Relaxed structures: P63/mmc Ru(10-10) on I4mm Pb2ZrTiO6(110) [perovskite (100)]

6 cells of Ru(10-10) on 2 of Pb2ZrTiO6(110), with [1-210] along [1-10]; the film is strained by −0.8% and −2.9% in the plane and +1.3% along its normal. The learned potential PET-MAD placed the film on the substrate, for up to three pairs of terminations. DFT then relaxed up to 6 Å on each side of the interface, with the rest of the substrate held and the rest of the film rigid, and the same atoms of each slab alone.

The interface (O60Pb20Ru60Ti10Zr10), relaxed in r2SCAN+rVV10:
160
Lattice="5.5953 5.7694 0 -5.9489 5.7694 0 0 0 43.2" pbc="T T F"
O -0.97 1.56 6.535
O -1.147 7.33 6.535
Pb 1.295 1.424 6.564
Pb -1.673 3.858 6.634
Pb 1.118 7.194 6.564
Pb -1.85 9.628 6.634
O 1.714 3.699 6.665
O 1.538 9.468 6.665
O -0.028 5.157 8.426
O -0.205 10.926 8.426
Ti 1.473 4.09 8.486
O -2.957 5.531 8.453
O 2.815 5.531 8.453
Zr -1.453 6.898 8.529
Zr 4.319 6.898 8.529
Ti 1.296 9.859 8.486
O 0.628 2.261 8.63
O -2.338 2.858 8.585
O 0.451 8.031 8.63
O -2.515 8.627 8.585
O -4.027 3.916 10.497
O 1.745 3.916 10.497
O -1.053 1.112 10.618
Pb -1.587 4.093 10.59
O -1.23 6.881 10.618
Pb -4.517 7.1 10.643
Pb 1.255 7.1 10.643
Pb -1.764 9.862 10.59
Ti -1.277 1.239 12.576
O 0.276 2.449 12.576
O -2.594 2.515 12.576
Zr -4.265 4.136 12.576
Zr 1.508 4.136 12.576
O -2.616 5.418 12.576
O 3.156 5.418 12.576
O -5.667 5.496 12.576
O 0.105 5.496 12.576
Ti -1.454 7.008 12.576
O 0.1 8.218 12.576
O -2.77 8.285 12.576
O -1.081 1.049 14.526
O -1.258 6.818 14.526
O -4.056 3.934 14.644
O 1.716 3.933 14.644
Pb -1.526 4.279 14.585
Pb -4.501 7.164 14.585
Pb 1.271 7.164 14.585
Pb -1.703 10.049 14.585
Zr -1.29 1.251 16.594
O 0.358 2.534 16.594
O -2.692 2.611 16.594
Ti -4.252 4.124 16.594
Ti 1.52 4.124 16.594
O -2.698 5.334 16.594
O 3.074 5.334 16.594
O -5.568 5.4 16.594
O 0.204 5.4 16.594
Zr -1.467 7.021 16.594
O 0.182 8.303 16.594
O -2.869 8.38 16.594
O -4.056 3.934 18.545
O 1.716 3.933 18.545
Pb -1.526 4.279 18.604
Pb -4.501 7.164 18.604
Pb 1.271 7.164 18.604
Pb -1.703 10.049 18.604
O -1.081 1.049 18.662
O -1.258 6.818 18.662
O 0.3 2.437 20.507
O -2.606 5.397 20.507
Ti -1.272 1.248 20.618
O -2.588 2.525 20.619
Zr 1.524 4.131 20.607
O -5.662 5.494 20.65
O 0.105 5.489 20.649
Ti -1.463 7.003 20.618
O -2.779 8.28 20.619
Zr 1.336 9.889 20.607
O 3.141 5.45 20.662
O 0.07 8.229 20.662
Pb -1.494 4.289 22.531
Pb -4.51 7.132 22.533
O -0.976 1.25 22.569
O -1.457 6.707 22.569
O 1.493 3.794 22.673
O -3.925 4.159 22.673
Pb 1.375 7.017 22.653
Pb -1.552 9.95 22.652
O 2.987 5.434 24.139
O 0.078 8.385 24.14
Ti 1.652 4.157 24.546
Ti 1.315 9.76 24.547
O 0.305 5.543 24.574
Zr -1.411 6.986 24.636
Zr 4.341 6.965 24.637
O 2.716 8.229 24.577
O -2.724 8.571 24.577
O -0.114 11.063 24.573
O 0.571 2.352 24.802
O -2.512 5.126 24.802
Ru -1.571 4.316 26.563
Ru 0.392 6.135 26.631
Ru -4.54 7.205 26.563
Ru 2.252 8.102 26.622
Ru -2.612 9.038 26.622
Ru -0.704 10.957 26.631
Ru 0.901 3.782 27.438
Ru -3.932 4.751 27.438
Ru 2.824 5.686 27.39
Ru -0.18 8.54 27.39
Ru -0.962 1.88 27.468
Ru -2.087 6.671 27.468
Ru -2.439 3.304 28.931
Ru -0.574 5.216 28.923
Ru -5.411 6.181 28.923
Ru 1.296 7.138 28.927
Ru -3.556 8.104 28.93
Ru -1.679 10.022 28.927
Ru 1.845 4.737 29.724
Ru 3.71 6.661 29.732
Ru -1.128 7.624 29.731
Ru 0.739 9.547 29.724
Ru -0.029 2.82 29.754
Ru -2.999 5.71 29.754
Ru -1.508 4.261 31.318
Ru 0.359 6.179 31.305
Ru -4.484 7.144 31.318
Ru 2.225 8.106 31.306
Ru -2.618 9.064 31.306
Ru -0.749 10.989 31.305
Ru -0.951 1.853 32.112
Ru 0.914 3.776 32.112
Ru -3.925 4.738 32.112
Ru 2.779 5.7 32.112
Ru -2.06 6.661 32.112
Ru -0.195 8.584 32.112
Ru -2.438 3.295 33.69
Ru -0.573 5.218 33.69
Ru -5.412 6.18 33.69
Ru 1.292 7.141 33.69
Ru -3.547 8.103 33.69
Ru -1.682 10.026 33.69
Ru -0.018 2.813 34.479
Ru 1.847 4.736 34.479
Ru -2.992 5.698 34.479
Ru 3.712 6.659 34.479
Ru -1.127 7.621 34.479
Ru 0.738 9.544 34.479
Ru -1.503 4.256 36.012
Ru 0.362 6.179 36.012
Ru -4.478 7.141 36.012
Ru 2.227 8.102 36.012
Ru -2.613 9.064 36.012
Ru -0.748 10.987 36.012
Ru -0.949 1.854 36.721
Ru 0.916 3.777 36.721
Ru -3.924 4.739 36.721
Ru 2.781 5.7 36.721
Ru -2.059 6.662 36.721
Ru -0.193 8.585 36.721

The strained slab of P63/mmc Ru(10-10) alone (Ru60), relaxed in r2SCAN+rVV10:
60
Lattice="5.5953 5.7694 0 -5.9489 5.7694 0 0 0 23.04" pbc="T T F"
Ru -1.522 4.272 6.431
Ru 0.343 6.196 6.431
Ru -4.496 7.157 6.431
Ru 2.208 8.119 6.431
Ru -2.631 9.08 6.431
Ru -0.766 11.003 6.431
Ru -0.967 1.869 7.204
Ru 0.898 3.792 7.204
Ru -3.941 4.753 7.204
Ru 2.763 5.715 7.204
Ru -2.076 6.676 7.204
Ru -0.211 8.6 7.204
Ru -2.454 3.311 8.722
Ru -0.589 5.234 8.722
Ru -5.429 6.196 8.722
Ru 1.276 7.157 8.722
Ru -3.563 8.119 8.722
Ru -1.698 10.042 8.722
Ru -0.034 2.83 9.545
Ru 1.831 4.753 9.545
Ru -3.009 5.715 9.545
Ru 3.696 6.676 9.545
Ru -1.144 7.638 9.545
Ru 0.721 9.561 9.545
Ru -1.521 4.272 11.092
Ru 0.344 6.196 11.092
Ru -4.496 7.157 11.092
Ru 2.209 8.119 11.092
Ru -2.631 9.08 11.092
Ru -0.766 11.003 11.092
Ru -0.967 1.869 11.913
Ru 0.898 3.792 11.913
Ru -3.941 4.753 11.913
Ru 2.763 5.715 11.913
Ru -2.076 6.676 11.913
Ru -0.211 8.6 11.913
Ru -2.454 3.311 13.492
Ru -0.589 5.234 13.492
Ru -5.428 6.195 13.492
Ru 1.276 7.157 13.492
Ru -3.563 8.118 13.492
Ru -1.698 10.041 13.492
Ru -0.034 2.829 14.28
Ru 1.831 4.752 14.28
Ru -3.008 5.713 14.28
Ru 3.696 6.675 14.28
Ru -1.143 7.636 14.28
Ru 0.722 9.559 14.28
Ru -1.519 4.271 15.813
Ru 0.346 6.195 15.813
Ru -4.494 7.156 15.813
Ru 2.211 8.118 15.813
Ru -2.629 9.079 15.813
Ru -0.764 11.002 15.813
Ru -0.965 1.87 16.522
Ru 0.9 3.793 16.522
Ru -3.94 4.754 16.522
Ru 2.765 5.716 16.522
Ru -2.075 6.678 16.522
Ru -0.209 8.601 16.522

The interface (O60Pb20Ru60Ti10Zr10), relaxed in r2SCAN+rVV10:
160
Lattice="5.5953 5.7694 0 -5.9489 5.7694 0 0 0 44.8" pbc="T T F"
O 0.216 2.483 7.296
O -2.659 5.479 7.304
O 3.113 5.479 7.304
O 0.039 8.253 7.296
O -2.594 2.519 7.383
Zr -4.258 4.131 7.379
Zr 1.514 4.131 7.379
O 0.097 5.491 7.36
O -2.771 8.288 7.383
O -0.08 11.26 7.36
Ti -1.272 1.241 7.479
Ti -1.449 7.011 7.479
Pb -1.467 4.229 9.147
Pb -1.644 9.998 9.147
Pb -4.43 7.129 9.172
Pb 1.342 7.129 9.172
O -1.112 1.079 9.274
O 1.671 3.965 9.327
O -1.289 6.848 9.274
O 1.494 9.734 9.327
O 0.354 2.541 11.345
Ti 1.515 4.126 11.347
O -2.693 5.32 11.341
O 3.079 5.32 11.341
O -5.551 5.396 11.33
O 0.221 5.396 11.33
O 0.177 8.31 11.345
O -2.873 8.36 11.307
O 2.899 8.36 11.307
Ti 1.338 9.896 11.347
Zr -1.466 7.015 11.356
Zr 4.306 7.015 11.356
O -4.056 3.934 13.272
O 1.716 3.933 13.272
Pb -1.526 4.279 13.331
Pb -4.501 7.164 13.331
Pb 1.271 7.164 13.331
Pb -1.703 10.049 13.331
O -1.081 1.049 13.39
O -1.258 6.818 13.39
Ti -1.277 1.239 15.34
O 0.276 2.449 15.34
O -2.594 2.515 15.34
Zr -4.265 4.136 15.34
Zr 1.508 4.136 15.34
O -2.616 5.418 15.34
O 3.156 5.418 15.34
O -5.667 5.496 15.34
O 0.105 5.496 15.34
Ti -1.454 7.008 15.34
O 0.1 8.218 15.34
O -2.77 8.285 15.34
O -1.081 1.049 17.29
Pb -1.526 4.279 17.349
O -1.258 6.818 17.29
Pb -4.501 7.164 17.349
Pb 1.271 7.164 17.349
Pb -1.703 10.049 17.349
O -4.056 3.934 17.408
O 1.716 3.933 17.408
Zr -1.29 1.251 19.358
O 0.358 2.534 19.358
O -2.692 2.611 19.358
Ti -4.252 4.124 19.358
Ti 1.52 4.124 19.358
O -2.698 5.334 19.358
O 3.074 5.334 19.358
O -5.568 5.4 19.358
O 0.204 5.4 19.358
Zr -1.467 7.021 19.358
O 0.182 8.303 19.358
O -2.869 8.38 19.358
O 1.752 3.986 21.309
O 1.487 9.666 21.31
Pb -1.536 4.27 21.354
O 4.481 6.76 21.426
O -1.2 6.856 21.425
Pb -4.492 7.172 21.353
Pb 1.264 7.155 21.353
Pb -1.696 10.054 21.352
O 0.257 2.488 23.141
O -2.659 5.44 23.141
Ti -1.267 1.237 23.363
O -2.586 2.533 23.366
Zr 1.559 4.139 23.375
O 3.141 5.474 23.408
Ti -1.452 6.998 23.363
O 0.047 8.229 23.408
O -2.785 8.28 23.368
Zr 1.329 9.854 23.375
O -5.663 5.503 23.457
O 0.096 5.489 23.453
Pb -1.354 4.15 25.128
Pb -4.368 6.996 25.127
O -0.927 1.414 25.371
O 1.381 3.708 25.437
O -3.838 4.275 25.437
O -1.616 6.653 25.37
Pb 1.416 6.993 25.57
Pb -1.528 9.909 25.568
Ru -0.839 1.657 27.32
Ru -1.856 6.56 27.319
Ru 1.11 3.653 27.371
Ru -3.791 4.55 27.371
Ru 2.935 5.539 27.525
Ru -0.026 8.439 27.525
Ru -1.333 4.096 28.181
Ru 0.511 6.01 28.227
Ru -4.309 6.979 28.181
Ru 2.408 7.951 28.23
Ru -2.453 8.89 28.231
Ru -0.571 10.847 28.227
Ru 0.143 2.656 29.724
Ru 1.998 4.566 29.749
Ru -2.825 5.548 29.724
Ru 0.919 9.404 29.749
Ru 3.892 6.515 29.753
Ru -0.972 7.452 29.753
Ru -2.264 3.148 30.529
Ru -0.419 5.054 30.532
Ru -5.239 6.036 30.532
Ru 1.456 6.987 30.535
Ru -3.39 7.938 30.529
Ru -1.518 9.873 30.535
Ru -0.787 1.695 32.109
Ru 1.082 3.62 32.108
Ru -3.76 4.58 32.108
Ru 2.945 5.543 32.113
Ru -1.893 6.507 32.109
Ru -0.029 8.428 32.113
Ru -1.34 4.102 32.91
Ru 0.525 6.025 32.91
Ru -4.315 6.986 32.91
Ru 2.39 7.948 32.91
Ru -2.45 8.909 32.91
Ru -0.585 10.833 32.91
Ru 0.147 2.659 34.489
Ru 2.012 4.582 34.489
Ru -2.827 5.543 34.489
Ru 3.877 6.505 34.489
Ru -0.962 7.467 34.489
Ru 0.903 9.39 34.489
Ru -2.272 3.138 35.278
Ru -0.407 5.062 35.278
Ru -5.247 6.023 35.278
Ru 1.458 6.985 35.278
Ru -3.382 7.946 35.278
Ru -1.516 9.869 35.278
Ru -0.783 1.697 36.81
Ru 1.082 3.62 36.81
Ru -3.758 4.581 36.81
Ru 2.947 5.543 36.81
Ru -1.893 6.505 36.81
Ru -0.028 8.428 36.81
Ru -1.339 4.103 37.519
Ru 0.526 6.026 37.519
Ru -4.313 6.987 37.519
Ru 2.392 7.949 37.519
Ru -2.448 8.91 37.519
Ru -0.583 10.834 37.519
